Relaxed surfaces of Pd2TiO6 (P2/m)

Miller indices refer to the conventional cell with roughly a = 4.5 Å, b = 9.1 Å, c = 4.6 Å, beta = 90.3°. A slab's termination, or an adsorbate's site, needn't be the most stable one. Unless it was free, the lattice is the bulk crystal's, which may come from another functional.

A (10-1) slab (48 O, 16 Pd and 8 Ti atoms), relaxed in r2SCAN:
72
Lattice="6.412 0 0 0 9.1583 0 0 0 26.8854" pbc="T T F"
O 3.053 1.53 7.287
O 3.039 4.579 7.319
O 3.053 7.628 7.287
O 5.107 2.967 8.34
O 5.107 6.191 8.34
O 5.119 0 8.39
O 1.094 0 8.525
Pd 3.106 0 8.499
Pd 3.112 3.045 8.529
Pd 3.112 6.113 8.529
O 1.127 2.96 8.56
Pd 6.324 4.579 8.559
O 1.127 6.198 8.56
Ti 6.288 1.53 8.774
Ti 6.288 7.629 8.774
O 3.178 1.513 9.83
O 3.282 4.579 9.817
O 3.178 7.645 9.83
O 6.133 1.53 10.588
O 6.04 4.579 10.623
O 6.133 7.628 10.588
O 1.782 0 11.701
Ti 3.018 1.511 11.735
O 1.777 3.007 11.676
O 1.777 6.151 11.676
Ti 3.018 7.648 11.735
Pd 3.019 4.579 11.79
O 4.242 0 11.928
Pd 6.218 0 11.893
Pd 6.219 3.066 11.882
Pd 6.219 6.092 11.882
O 4.246 3.008 11.984
O 4.246 6.151 11.984
O 6.307 1.497 13.145
O 0.011 4.579 13.12
O 6.307 7.661 13.145
O 2.8 1.497 13.74
O 2.8 7.661 13.74
O 2.684 4.579 13.765
O 4.861 3.008 14.901
O 4.861 6.151 14.901
Pd 2.889 0 14.993
O 4.865 0 14.958
Pd 2.888 3.066 15.004
Pd 2.888 6.092 15.004
Pd 6.087 4.579 15.095
O 0.913 0 15.184
Ti 6.088 1.511 15.15
O 0.918 3.007 15.209
O 0.918 6.151 15.209
Ti 6.088 7.648 15.15
O 2.974 1.53 16.297
O 3.067 4.579 16.262
O 2.974 7.628 16.297
O 5.929 1.513 17.056
O 5.825 4.579 17.068
O 5.929 7.645 17.056
Ti 2.819 1.53 18.111
Ti 2.819 7.629 18.111
O 1.568 2.96 18.326
Pd 2.783 4.579 18.327
O 1.568 6.198 18.326
O 1.6 0 18.361
Pd 6.001 0 18.387
Pd 5.995 3.045 18.357
Pd 5.995 6.113 18.357
O 3.987 0 18.496
O 4 2.967 18.546
O 4 6.191 18.546
O 6.053 1.53 19.599
O 6.068 4.579 19.566
O 6.053 7.628 19.599

A (101) slab (48 O, 16 Pd and 8 Ti atoms), relaxed in r2SCAN:
72
Lattice="6.4398 0 0 0 9.1583 0 0 0 26.787" pbc="T T F"
O 6.374 0 7.326
O 6.373 3.042 7.394
O 6.373 6.116 7.394
O 4.326 1.519 8.323
O 4.351 4.579 8.327
O 4.326 7.639 8.323
Ti 6.334 1.513 8.378
Ti 6.334 7.645 8.378
O 1.888 1.526 8.518
O 1.881 4.579 8.454
O 1.888 7.632 8.518
Pd 3.121 0 8.625
Pd 3.122 3.047 8.623
Pd 6.328 4.579 8.634
Pd 3.122 6.111 8.623
O 6.277 0 9.782
O 6.225 2.968 9.821
O 6.225 6.191 9.821
O 3.274 0 10.565
O 3.346 3.013 10.557
O 3.346 6.145 10.557
O 1.24 4.579 11.45
O 1.262 1.519 11.624
O 1.262 7.639 11.624
Pd 6.428 0 11.705
Pd 6.431 3.046 11.745
Pd 6.431 6.113 11.745
Pd 3.212 4.579 11.777
Ti 3.202 1.513 11.87
O 5.166 1.517 11.894
Ti 3.202 7.645 11.87
O 5.166 7.641 11.894
O 5.195 4.579 12.027
O 3.148 0 13.025
O 3.101 3.006 13.028
O 3.101 6.152 13.028
O 0.174 0 13.762
O 0.221 3.006 13.759
O 0.221 6.152 13.759
O 4.566 4.579 14.76
Ti 0.12 1.513 14.917
O 4.595 1.517 14.893
Ti 0.12 7.645 14.917
O 4.595 7.641 14.893
Pd 3.33 3.046 15.042
Pd 0.109 4.579 15.01
Pd 3.33 6.113 15.042
Pd 3.334 0 15.082
O 2.06 1.519 15.163
O 2.06 7.639 15.163
O 2.081 4.579 15.337
O 0.048 0 16.222
O 6.416 3.013 16.229
O 6.416 6.145 16.229
O 3.485 0 17.005
O 3.537 2.968 16.966
O 3.537 6.191 16.966
Pd 0.201 0 18.162
Pd 0.199 3.047 18.164
Pd 3.434 4.579 18.153
Pd 0.199 6.111 18.164
O 1.434 1.526 18.269
O 1.441 4.579 18.333
O 1.434 7.632 18.269
Ti 3.428 1.513 18.409
Ti 3.428 7.645 18.409
O 5.436 1.519 18.464
O 5.411 4.579 18.46
O 5.436 7.639 18.464
O 3.388 3.042 19.393
O 3.388 6.116 19.393
O 3.388 0 19.461

A (11-1) slab (48 O, 16 Pd and 8 Ti atoms), relaxed in r2SCAN with the first 27 atoms held:
72
Lattice="6.412 0 0 -3.1038 9.7073 0 0 0 27.2061" pbc="T T F"
O 3.013 9.43 11.396
Ti -0.102 6.146 11.583
O 3.33 2.839 11.746
O -1.328 7.607 11.989
Pd 3.104 7.573 12.085
O 1.124 7.54 12.181
O -0.431 2.601 12.424
Ti -0.102 9.001 12.587
O 3.194 5.717 12.774
O 1.769 0.754 12.933
Pd -0.204 0.747 13.097
O 4.234 0.65 13.23
O -0.295 5.489 13.422
Pd 3.002 2.186 13.603
O 3.194 8.591 13.784
O 1.769 3.722 13.976
Pd -0.204 3.625 14.109
O 4.234 3.618 14.273
O -0.295 8.363 14.432
Ti 3.002 5.079 14.619
O 0.022 1.772 14.782
O 1.776 6.54 15.025
Pd -0.204 6.506 15.121
O 4.228 6.473 15.217
O 2.673 1.534 15.46
Ti 3.002 7.934 15.623
O -0.114 4.65 15.81
O -0.049 7.716 7.352
O 1.926 6.042 7.882
Pd 0.01 5.915 8.126
O -1.918 6.007 8.067
O 3.033 0.871 8.326
Ti 3.183 7.076 8.605
O 0.085 4.065 8.692
O 1.994 8.793 8.85
O -1.999 8.759 8.995
Pd -0.006 8.762 8.982
O 3.035 3.686 9.385
Ti 6.274 0.302 9.657
O 5.099 1.851 9.801
O 0.09 6.896 9.763
O 1.111 1.776 10.046
Pd 3.095 1.853 10.009
O 3.005 6.541 10.396
Pd -0.095 3.317 10.471
O 0.061 9.695 10.742
O -1.336 4.812 10.97
Pd 3.103 4.656 11.063
O 1.137 4.697 11.215
Pd -0.157 9.432 16.117
O 1.82 9.369 16.059
O -2.125 9.29 16.185
O 2.859 4.435 16.461
Pd -0.219 1.056 16.749
O -0.183 7.505 16.851
Pd 2.916 2.591 17.183
O 4.916 2.578 17.212
O 0.942 2.573 17.381
Ti -0.345 4.024 17.502
O 2.812 7.225 17.512
O 3.139 0.762 17.821
O -1.592 5.31 18.243
Pd 2.814 5.333 18.257
O 0.813 5.323 18.354
O 0.093 0.237 18.612
Ti -0.355 6.833 18.562
O 2.895 3.511 18.891
Pd -1.051 9.364 18.941
Pd 2.703 8.068 19.247
O 0.656 8.202 19.351
O -1.811 7.726 19.655
O 2.543 6.282 19.951
